Relaxed point defects in ZrNa2Se3 (C2/m)

Each is one defect in a periodic cell, named by the atoms that it adds and removes. Nearby atoms may have rearranged, and its site needn't be the most stable one. Unless it was free, the lattice is the bulk crystal's, which may come from another functional.

Na in place of one Se atom (Na17Se23Zr8, charge +3), loosely relaxed in r2SCAN:
48
Lattice="-5.8041 -6.0308 6.8766 -5.8041 6.0308 6.8766 -8.1066 -6.0308 -6.8341" pbc="T T T"
Na -9.278 -6.005 -3.429
Na -5.754 -4.315 -3.305
Se -4.804 -2.202 -1.556
Se -11.391 -6.112 -1.49
Se -8.237 -3.883 -1.527
Se -11.808 -2.218 -1.425
Se -11.727 -9.799 -1.23
Zr -10.018 -8.034 -0.208
Zr -10.435 -3.999 0.005
Zr -6.954 -2.072 0.017
Na -3.499 -0.054 0.088
Na -10.428 -0.02 0.064
Zr -13.972 -2.168 0.174
Na -13.648 -7.453 1.413
Se -12.956 -0.025 1.545
Se -9.575 -6.12 1.555
Se -12.741 -4.062 1.559
Se -5.694 -3.864 1.597
Se -9.205 -2.222 1.566
Se -2.247 -2.182 1.632
Se -5.984 -0.038 1.61
Na -8.085 -4.072 3.435
Na -11.499 -2.003 3.389
Na -8.176 -0.014 3.402
Na -4.564 1.885 3.415
Na -15.021 -4.13 3.5
Na -4.615 -1.97 3.498
Na -11.38 -5.835 3.737
Na -15.44 -7.848 3.877
Se -6.906 -6.161 5.232
Se -7.217 2.392 5.242
Se -13.772 -2.143 5.255
Se -13.694 -6.035 5.373
Se -6.937 -2.178 5.436
Se -10.185 -0.029 5.414
Se -10.425 -3.853 5.451
Na -5.923 0.341 6.245
Zr -5.964 -4.359 6.645
Zr -9.235 -1.989 6.949
Zr -9.32 2.062 6.911
Zr -12.631 -4.085 6.989
Na -12.699 0.022 6.957
Se -14.984 -3.832 8.385
Se -8.162 0.034 8.425
Se -7.725 -3.708 8.519
Se -11.428 -2.19 8.484
Na -13.989 -1.886 10.177
Na -10.434 -0.012 10.268

Na in place of one Se atom (Na17Se23Zr8, charge +2, atomic moments summing to 0.4 μB), loosely relaxed in r2SCAN:
48
Lattice="-5.8041 -6.0308 6.8766 -5.8041 6.0308 6.8766 -8.1066 -6.0308 -6.8341" pbc="T T T"
Na -9.27 -6.006 -3.46
Se -8.245 -3.85 -1.614
Se -4.785 -2.211 -1.638
Se -11.684 -9.902 -1.515
Se -11.422 -6.078 -1.535
Se -11.808 -2.213 -1.456
Zr -10.207 -8.081 -0.227
Na -6.951 -6.027 0.035
Zr -10.43 -4.009 -0.018
Zr -6.954 -2.063 -0.041
Zr -13.951 -2.097 0.135
Na -3.479 -0.004 0.057
Se -9.608 -6.123 1.529
Se -5.711 -3.861 1.521
Se -9.184 -2.216 1.526
Se -12.911 0.025 1.539
Se -6.005 -0.03 1.523
Se -12.689 -3.951 1.586
Se -2.261 -2.156 1.566
Na -12.888 -7.907 2.315
Na -15.065 -4.12 3.446
Na -8.083 -4.095 3.401
Na -11.506 -1.95 3.397
Na -4.662 -1.936 3.427
Na -8.112 -0.031 3.447
Na -4.665 1.874 3.447
Na -11.448 1.596 3.549
Na -11.332 -5.665 3.709
Na -15.522 -7.808 3.774
Se -6.862 -6.128 5.263
Se -13.676 -6.042 5.268
Se -13.871 -2.174 5.253
Se -6.996 -2.174 5.348
Se -7.111 2.233 5.295
Se -10.199 -0.052 5.409
Se -10.447 -3.806 5.451
Zr -5.878 -4.218 6.63
Na -5.878 0.117 6.652
Na -16.226 -6.052 6.874
Zr -12.726 -4.022 6.934
Zr -9.285 2.037 6.869
Zr -9.211 -2.017 6.965
Se -15.023 -3.861 8.381
Se -8.231 0.037 8.435
Se -7.762 -3.721 8.49
Se -11.469 -2.193 8.462
Na -13.974 -1.946 10.235
Na -10.48 0.011 10.248

Na in place of one Zr atom (Na17Se24Zr7, charge -3), relaxed in r2SCAN:
48
Lattice="-5.8041 -6.0308 6.8766 -5.8041 6.0308 6.8766 -8.1066 -6.0308 -6.8341" pbc="T T T"
Na -9.283 -6.009 -3.453
Na -5.838 -4.139 -3.443
Se -11.39 -6.032 -1.516
Se -8.215 -3.829 -1.524
Se -11.684 -2.181 -1.502
Se -4.732 -2.164 -1.529
Zr -10.578 -8.151 0.022
Na -6.956 -5.986 0.02
Zr -6.956 -2.017 0.017
Zr -10.463 -4.035 0.085
Se -9.386 -6.006 1.536
Se -5.999 0.013 1.547
Se -12.662 -3.939 1.556
Se -5.696 -3.827 1.559
Se -9.181 -2.163 1.565
Se -12.543 -8.08 1.681
Se -12.871 -0.162 1.674
Na -15.027 -7.947 3.422
Na -11.548 -6.023 3.448
Na -4.699 1.946 3.443
Na -15.025 -4.084 3.468
Na -8.076 -4.141 3.473
Na -11.597 -1.968 3.483
Na -4.687 -1.915 3.49
Na -8.171 0.012 3.464
Se -6.847 -6.194 5.239
Se -7.175 -2.048 5.229
Se -10.537 -3.891 5.336
Se -17.322 -3.846 5.254
Se -13.72 -6.02 5.365
Se -13.971 -2.125 5.372
Se -10.332 0.024 5.376
Se -7.058 2.09 5.357
Zr -9.256 1.993 6.825
Na -16.269 -6.013 6.889
Na -9.254 -6.018 6.9
Na -5.807 -4.02 6.872
Zr -12.761 -3.9 6.894
Zr -9.139 -2.122 6.893
Na -5.807 -0.077 6.875
Zr -5.806 4.158 6.871
Se -11.552 -2.126 8.419
Se -8.329 0.002 8.43
Se -8.033 3.848 8.413
Se -14.983 -3.888 8.452
Se -8.201 -3.849 8.537
Na -13.925 -1.968 10.31
Na -10.436 0.031 10.368

Zr in place of one Se atom (Na16Se23Zr9, charge +2), loosely relaxed in r2SCAN:
48
Lattice="-5.8041 -6.0308 6.8766 -5.8041 6.0308 6.8766 -8.1066 -6.0308 -6.8341" pbc="T T T"
Na -9.376 -6.004 -3.465
Se -5.625 -2.398 -2.691
Na -6.424 -5.172 -2.576
Se -11.467 -5.957 -1.508
Se -11.777 -2.088 -1.512
Se -8.442 -3.93 -1.386
Se -11.751 -9.551 -1.061
Zr -9.967 -7.716 -0.193
Zr -7.1 -1.928 -0.201
Zr -10.619 -3.903 0.064
Na -3.469 0.034 0.051
Na -6.873 -5.98 0.31
Se -5.591 -3.678 1.309
Se -5.959 -0.049 1.364
Se -9.144 -2.083 1.497
Se -9.488 -5.931 1.636
Se -12.771 -3.835 1.593
Se -2.233 -2.083 1.577
Se -12.789 0.135 1.617
Zr -11.642 -9.428 1.72
Na -8.057 -4.014 3.382
Na -11.349 -2.038 3.357
Na -4.674 -1.852 3.405
Na -8.041 0.038 3.385
Na -11.636 -5.685 3.481
Na -15.001 -3.958 3.496
Na -4.716 1.906 3.466
Na -15.134 -7.963 3.685
Se -6.882 -6.117 5.212
Se -13.659 -1.98 5.168
Se -13.834 -5.872 5.3
Se -10.41 -3.878 5.361
Se -7.034 -2.114 5.355
Se -7.127 2.261 5.366
Se -10.027 -0.025 5.462
Zr -6.083 -4.146 6.733
Na -16.219 -6.052 6.793
Zr -12.72 -3.882 6.829
Na -5.806 0.073 6.78
Zr -9.256 -2.109 6.919
Zr -5.859 4.171 6.901
Zr -9.032 1.782 7.14
Se -14.905 -3.849 8.342
Se -7.948 -3.808 8.53
Se -11.462 -2.187 8.475
Se -8.138 -0.07 8.619
Na -10.493 -0.063 10.277
Na -14.264 -1.959 10.421

Zr in place of one Se atom (Na16Se23Zr9, charge +4), relaxed in r2SCAN:
48
Lattice="-5.8041 -6.0308 6.8766 -5.8041 6.0308 6.8766 -8.1066 -6.0308 -6.8341" pbc="T T T"
Na -9.401 -5.997 -3.494
Se -5.569 -2.43 -2.635
Na -6.47 -5.221 -2.519
Se -11.476 -5.933 -1.512
Se -11.793 -2.088 -1.51
Se -8.464 -3.889 -1.423
Se -11.793 -9.474 -0.906
Zr -9.975 -7.662 -0.221
Zr -7.115 -1.953 -0.212
Na -3.477 0.015 0.033
Zr -10.587 -3.881 0.075
Na -6.884 -5.986 0.336
Se -5.616 -3.666 1.318
Se -5.957 -0.039 1.38
Se -9.153 -2.071 1.493
Se -2.239 -2.095 1.54
Se -9.529 -5.924 1.634
Se -12.769 -3.783 1.618
Se -12.823 0.221 1.647
Zr -11.504 -9.497 1.816
Na -8.031 -4.014 3.333
Na -11.354 -1.984 3.358
Na -4.661 -1.862 3.426
Na -8.059 0.022 3.372
Na -4.691 1.901 3.434
Na -11.662 -5.727 3.469
Na -15.01 -3.939 3.505
Na -15.147 -7.919 3.669
Se -6.884 -6.103 5.237
Se -13.673 -1.965 5.203
Se -13.826 -5.862 5.306
Se -10.382 -3.865 5.305
Se -7.033 -2.148 5.342
Se -7.143 2.228 5.317
Se -10.018 -0.024 5.458
Zr -6.107 -4.173 6.712
Na -16.226 -6.046 6.787
Zr -12.572 -3.992 6.793
Na -5.802 0.042 6.803
Zr -5.892 3.953 6.82
Zr -9.253 -2.072 6.927
Zr -9.088 1.803 7.139
Se -14.833 -3.78 8.355
Se -11.448 -2.21 8.44
Se -7.933 -3.791 8.521
Se -8.169 -0.049 8.597
Na -10.516 -0.104 10.263
Na -14.261 -1.902 10.435

Zr in place of one Se atom (Na16Se23Zr9, charge +6), loosely relaxed in r2SCAN:
48
Lattice="-5.8041 -6.0308 6.8766 -5.8041 6.0308 6.8766 -8.1066 -6.0308 -6.8341" pbc="T T T"
Na -9.331 -5.945 -3.377
Na -5.706 -4.054 -3.355
Se -8.111 -3.803 -1.596
Se -11.5 -5.913 -1.468
Se -4.616 -2.086 -1.543
Se -11.687 -1.933 -1.397
Se -11.975 -9.446 -1.228
Zr -10.15 -7.973 -0.073
Zr -10.166 -4.224 -0.137
Zr -6.754 -1.882 -0.127
Na -6.894 -5.935 0.086
Na -3.55 0.104 0.203
Zr -11.431 -1.541 1.049
Se -9.044 -2.076 1.542
Se -9.441 -5.995 1.59
Se -5.75 -3.71 1.58
Se -12.617 -3.646 1.642
Se -6.051 0.064 1.603
Se -13.054 0.312 1.568
Se -2.309 -2.066 1.654
Na -14.988 -4.026 3.398
Na -8.181 -3.988 3.444
Na -4.773 -1.761 3.474
Na -8.182 0.157 3.466
Na -4.652 2.011 3.452
Na -15.12 -7.777 3.596
Na -11.311 -5.799 3.679
Na -11.597 -1.868 4.082
Se -7.026 -5.99 5.222
Se -13.564 -5.932 5.252
Se -13.995 -2.115 5.299
Se -7.191 -1.987 5.321
Se -7.09 2.187 5.344
Se -10.247 0.111 5.434
Se -10.451 -3.807 5.538
Na -16.029 -5.398 6.231
Zr -6.24 -3.973 6.6
Zr -6.292 4.065 6.777
Na -5.874 0.084 6.908
Zr -12.667 -3.983 6.984
Zr -9.337 -1.876 7.038
Zr -9.395 2.034 7.01
Se -15.093 -3.803 8.407
Se -7.932 -3.668 8.531
Se -11.543 -2.085 8.511
Se -8.298 0.125 8.54
Na -13.929 -1.944 10.247
Na -10.575 0.18 10.261

Zr in place of one Se atom (Na16Se23Zr9, charge -2), loosely relaxed in r2SCAN:
48
Lattice="-5.8041 -6.0308 6.8766 -5.8041 6.0308 6.8766 -8.1066 -6.0308 -6.8341" pbc="T T T"
Na -9.35 -5.992 -3.479
Na -6.277 -4.868 -2.523
Se -4.929 -2.361 -1.799
Se -11.539 -5.994 -1.646
Se -11.757 -2.131 -1.45
Se -8.435 -3.878 -1.404
Zr -10.469 -8.241 -0.348
Zr -13.59 -9.917 -0.059
Zr -10.664 -4.119 0.04
Zr -7.002 -1.985 0.049
Na -13.828 -6.063 0.114
Zr -13.905 -1.609 0.107
Na -7.196 -6.079 0.266
Se -5.955 0.018 1.439
Se -5.721 -3.872 1.462
Se -2.272 -2.037 1.482
Se -9.948 -6.32 1.618
Se -12.765 -3.736 1.609
Se -9.19 -2.202 1.567
Se -12.669 0.321 1.706
Zr -11.604 -8.998 2.076
Na -4.676 -1.886 3.323
Na -15.066 -4.031 3.361
Na -11.42 -1.932 3.416
Na -8.038 0.011 3.439
Na -4.72 1.956 3.44
Na -8.078 -3.999 3.518
Na -15.302 -7.914 3.612
Na -11.643 -5.575 3.627
Se -17.457 -3.997 4.964
Se -13.838 -2.054 5.13
Se -6.798 -5.945 5.245
Se -13.776 -6.055 5.27
Se -6.96 -2.058 5.346
Se -10.455 -3.821 5.374
Se -10.084 -0.102 5.415
Se -7.027 2.262 5.372
Na -16.209 -6.052 6.803
Na -9.268 -5.981 6.806
Zr -12.893 -3.852 6.804
Zr -9.201 2.009 6.806
Zr -9.119 -2.122 6.956
Se -15.028 -3.925 8.335
Se -7.854 -3.813 8.445
Se -11.522 -2.151 8.423
Se -8.257 0.053 8.43
Na -10.505 -0.057 10.208
Na -13.937 -1.933 10.34

Zr in place of one Se atom (Na16Se23Zr9, charge +3, atomic moments summing to 0.5 μB), loosely relaxed in r2SCAN:
48
Lattice="-5.8041 -6.0308 6.8766 -5.8041 6.0308 6.8766 -8.1066 -6.0308 -6.8341" pbc="T T T"
Na -9.404 -6.009 -3.492
Na -6.467 -5.209 -2.578
Se -5.541 -2.44 -2.625
Se -11.494 -5.949 -1.507
Se -11.78 -2.114 -1.512
Se -8.451 -3.896 -1.437
Se -11.695 -9.645 -1.037
Zr -10.039 -7.683 -0.213
Zr -7.083 -1.938 -0.198
Zr -10.577 -3.903 0.087
Na -6.891 -5.971 0.306
Se -5.6 -3.685 1.334
Se -5.948 -0.044 1.372
Se -9.149 -2.08 1.497
Se -2.248 -2.091 1.53
Se -9.503 -5.917 1.622
Se -12.77 -3.806 1.621
Se -12.827 0.188 1.607
Zr -11.565 -9.418 1.815
Na -8.035 -4.007 3.364
Na -11.365 -1.997 3.366
Na -4.637 -1.882 3.425
Na -8.053 0.037 3.377
Na -4.714 1.903 3.447
Na -11.643 -5.736 3.474
Na -15.055 -3.946 3.522
Na -15.125 -7.937 3.641
Se -13.691 -1.983 5.199
Se -6.866 -6.082 5.261
Se -13.82 -5.874 5.302
Se -10.404 -3.868 5.333
Se -7.011 -2.089 5.347
Se -7.131 2.229 5.338
Se -10.045 -0.014 5.454
Zr -6.068 -4.077 6.706
Na -16.226 -6.052 6.793
Zr -12.671 -3.94 6.816
Na -5.793 0.056 6.841
Na -9.275 -5.999 6.907
Zr -9.294 -2.099 6.93
Zr -5.859 4.02 6.855
Zr -9.075 1.795 7.133
Se -14.867 -3.815 8.357
Se -7.942 -3.801 8.505
Se -11.47 -2.182 8.466
Se -8.167 -0.059 8.592
Na -10.487 -0.038 10.296
Na -14.251 -1.917 10.422

Zr in place of one Se atom (Na16Se23Zr9, charge +1, atomic moments summing to 0.4 μB), relaxed in r2SCAN:
48
Lattice="-5.8041 -6.0308 6.8766 -5.8041 6.0308 6.8766 -8.1066 -6.0308 -6.8341" pbc="T T T"
Na -9.395 -6.005 -3.475
Na -6.419 -5.16 -2.594
Se -5.523 -2.413 -2.572
Se -11.482 -5.952 -1.53
Se -11.772 -2.077 -1.512
Se -8.446 -3.914 -1.416
Se -11.686 -9.686 -1.13
Zr -10.027 -7.752 -0.188
Zr -7.058 -1.933 -0.22
Na -13.84 -6.06 0.065
Zr -10.627 -3.907 0.059
Na -6.909 -5.979 0.297
Se -5.589 -3.695 1.314
Se -5.963 -0.038 1.356
Se -9.137 -2.103 1.49
Se -9.507 -5.935 1.626
Se -12.768 -3.812 1.597
Se -2.247 -2.085 1.555
Se -12.823 0.152 1.631
Zr -11.683 -9.366 1.753
Na -11.672 -5.742 3.448
Na -8.075 -4.017 3.392
Na -11.353 -2.029 3.353
Na -4.672 -1.883 3.439
Na -8.036 0.056 3.387
Na -15.043 -3.951 3.519
Na -4.73 1.908 3.456
Na -15.09 -7.953 3.632
Se -6.891 -6.085 5.19
Se -13.689 -1.956 5.154
Se -13.836 -5.871 5.304
Se -10.437 -3.884 5.348
Se -7.029 -2.1 5.346
Se -7.09 2.242 5.382
Se -10.039 -0.034 5.452
Zr -6.039 -4.122 6.735
Na -16.206 -6.046 6.839
Zr -12.782 -3.85 6.835
Na -9.271 -5.996 6.913
Zr -9.269 -2.133 6.89
Zr -5.848 4.227 6.903
Zr -9.021 1.781 7.115
Se -14.909 -3.812 8.366
Se -7.965 -3.818 8.512
Se -11.456 -2.166 8.467
Se -8.151 -0.067 8.608
Na -10.464 -0.025 10.306
Na -14.218 -1.951 10.429

Zr in place of one Se atom (Na16Se23Zr9, charge +5, atomic moments summing to 0.7 μB), loosely relaxed in r2SCAN:
48
Lattice="-5.8041 -6.0308 6.8766 -5.8041 6.0308 6.8766 -8.1066 -6.0308 -6.8341" pbc="T T T"
Na -9.325 -5.922 -3.368
Na -5.707 -4.06 -3.378
Se -8.078 -3.781 -1.619
Se -11.494 -5.935 -1.469
Se -4.625 -2.088 -1.539
Se -11.704 -1.953 -1.449
Se -11.981 -9.447 -1.217
Zr -10.146 -7.868 -0.111
Zr -10.165 -4.128 -0.125
Zr -6.78 -1.909 -0.127
Na -6.908 -5.917 0.094
Na -3.554 0.111 0.189
Zr -11.391 -1.58 1.019
Se -9.458 -6.001 1.609
Se -12.647 -3.653 1.648
Se -5.73 -3.708 1.599
Se -9.008 -2.116 1.599
Se -2.324 -2.045 1.65
Se -6.047 0.069 1.602
Se -13.056 0.265 1.551
Na -14.988 -3.995 3.393
Na -8.199 -4.034 3.474
Na -4.771 -1.746 3.494
Na -8.187 0.15 3.458
Na -4.634 1.986 3.47
Na -15.138 -7.78 3.614
Na -11.332 -5.785 3.676
Na -11.588 -1.856 4.055
Se -7.019 -6.013 5.228
Se -13.576 -5.922 5.266
Se -13.968 -2.081 5.298
Se -7.199 -2.012 5.329
Se -7.093 2.193 5.349
Se -10.247 0.112 5.442
Se -10.472 -3.8 5.541
Na -16.053 -5.389 6.207
Zr -6.211 -4.011 6.6
Zr -6.261 4.059 6.811
Na -5.856 0.082 6.877
Zr -12.703 -3.977 7.011
Zr -9.329 -1.892 7.039
Zr -9.387 2.039 7.009
Se -15.114 -3.807 8.369
Se -7.92 -3.671 8.532
Se -11.539 -2.085 8.521
Se -8.287 0.127 8.536
Na -13.946 -1.964 10.23
Na -10.566 0.161 10.274

Zr in place of one Se atom (Na16Se23Zr9, charge -1, atomic moments summing to 0.5 μB), loosely relaxed in r2SCAN:
48
Lattice="-5.8041 -6.0308 6.8766 -5.8041 6.0308 6.8766 -8.1066 -6.0308 -6.8341" pbc="T T T"
Na -9.362 -5.987 -3.482
Na -6.314 -4.935 -2.502
Se -4.952 -2.398 -1.846
Se -11.522 -5.997 -1.628
Se -11.774 -2.129 -1.464
Se -8.449 -3.853 -1.426
Zr -10.431 -8.206 -0.359
Zr -13.656 -9.969 -0.098
Zr -6.988 -2.01 0.028
Na -13.836 -6.052 0.105
Zr -10.674 -4.083 0.05
Zr -13.911 -1.651 0.101
Na -7.209 -6.077 0.292
Se -5.959 0.01 1.421
Se -5.712 -3.869 1.464
Se -2.281 -2.031 1.477
Se -9.951 -6.324 1.61
Se -12.773 -3.746 1.615
Se -9.189 -2.233 1.564
Se -12.697 0.308 1.71
Zr -11.618 -9.005 2.087
Na -4.671 -1.884 3.328
Na -15.069 -4.024 3.364
Na -11.41 -1.94 3.41
Na -8.024 0.001 3.42
Na -4.702 1.937 3.418
Na -8.078 -4.008 3.523
Na -15.336 -7.841 3.647
Na -11.638 -5.589 3.633
Se -17.442 -3.994 5.009
Se -13.832 -2.042 5.136
Se -6.805 -5.948 5.238
Se -13.768 -6.029 5.301
Se -6.953 -2.066 5.341
Se -10.447 -3.824 5.393
Se -10.05 -0.098 5.402
Se -7.015 2.274 5.367
Na -16.206 -6.063 6.831
Na -9.263 -5.974 6.817
Zr -12.892 -3.851 6.816
Zr -9.193 2.021 6.803
Zr -9.125 -2.105 6.935
Se -15.021 -3.904 8.352
Se -11.502 -2.159 8.417
Se -8.265 0.063 8.422
Se -7.792 -3.768 8.457
Na -10.507 -0.046 10.204
Na -13.935 -1.929 10.334

Zr in place of one Na atom (Na15Se24Zr9, charge +3), relaxed in r2SCAN:
48
Lattice="-5.8041 -6.0308 6.8766 -5.8041 6.0308 6.8766 -8.1066 -6.0308 -6.8341" pbc="T T T"
Na -9.359 -6.027 -3.405
Na -5.826 -4.109 -3.405
Se -11.706 -9.883 -1.483
Se -8.225 -3.882 -1.534
Se -11.706 -2.178 -1.484
Se -4.718 -2.178 -1.548
Se -11.62 -6.03 -1.443
Zr -13.909 -10.099 0.043
Zr -10.34 -8.102 0.021
Na -6.958 -6.028 0.018
Zr -10.342 -3.957 0.02
Zr -6.959 -2.001 0.022
Na -3.481 -0.002 0.027
Se -12.762 -8.023 1.519
Se -9.47 -6.03 1.526
Se -12.763 -4.037 1.517
Se -5.686 -3.882 1.575
Se -9.196 -2.18 1.586
Se -12.94 -0.001 1.596
Se -6.016 0.001 1.554
Na -8.085 -4.102 3.447
Na -4.596 -1.919 3.391
Na -8.179 -0.004 3.415
Na -4.605 1.923 3.388
Na -15.112 -7.955 3.528
Na -11.538 -6.028 3.499
Na -15.115 -4.109 3.525
Na -11.631 -1.929 3.471
Se -6.775 -6.031 5.322
Se -10.52 -3.852 5.33
Se -14.03 -2.148 5.342
Se -13.7 -6.031 5.364
Se -6.952 -1.992 5.4
Se -10.245 0 5.391
Se -6.953 1.992 5.398
Na -16.234 -6.029 6.889
Zr -12.763 -4.03 6.898
Zr -9.379 -2.078 6.895
Zr -5.811 -0.006 6.877
Zr -9.38 2.077 6.892
Zr -5.806 4.056 6.875
Se -8.01 -3.853 8.4
Se -8.095 0 8.361
Se -8.01 3.852 8.4
Se -14.998 -3.85 8.463
Se -11.493 -2.145 8.45
Na -13.89 -1.92 10.322
Na -10.356 -0.003 10.322

Zr in place of one Na atom (Na15Se24Zr9, charge +2, atomic moments summing to 0.6 μB), relaxed in r2SCAN:
48
Lattice="-5.8041 -6.0308 6.8766 -5.8041 6.0308 6.8766 -8.1066 -6.0308 -6.8341" pbc="T T T"
Na -9.345 -6.031 -3.415
Na -5.846 -4.116 -3.425
Se -4.728 -2.18 -1.555
Se -11.693 -9.882 -1.494
Se -8.231 -3.882 -1.522
Se -11.692 -2.176 -1.493
Se -11.606 -6.031 -1.448
Zr -10.373 -8.11 0.044
Na -6.958 -6.03 0.018
Zr -10.373 -3.951 0.042
Zr -6.958 -2.012 0.021
Na -3.474 -0.003 0.016
Se -12.741 -8.034 1.538
Se -9.458 -6.03 1.529
Se -12.742 -4.028 1.536
Se -5.68 -3.881 1.56
Se -9.186 -2.178 1.595
Se -12.922 -0.001 1.608
Se -6.013 0.001 1.55
Na -4.616 -1.925 3.397
Na -8.162 0.002 3.445
Na -4.621 1.93 3.4
Na -15.094 -7.96 3.517
Na -11.555 -6.032 3.47
Na -15.097 -4.106 3.515
Na -8.068 -4.112 3.462
Na -11.649 -1.92 3.455
Se -6.794 -6.03 5.309
Se -10.53 -3.853 5.322
Se -13.703 -6.031 5.367
Se -14.036 -2.151 5.356
Se -6.974 -2.003 5.38
Se -10.259 -0.001 5.388
Se -6.974 2.002 5.379
Na -16.243 -6.028 6.9
Zr -5.804 -4.065 6.876
Zr -12.761 -4.019 6.898
Zr -9.344 -2.082 6.873
Zr -5.808 -0.001 6.876
Zr -9.345 2.08 6.871
Zr -5.805 4.065 6.875
Se -8.024 -3.854 8.41
Se -11.486 -2.148 8.438
Se -8.11 0 8.365
Se -8.024 3.852 8.41
Se -14.989 -3.85 8.473
Na -13.87 -1.914 10.343
Na -10.371 0 10.333
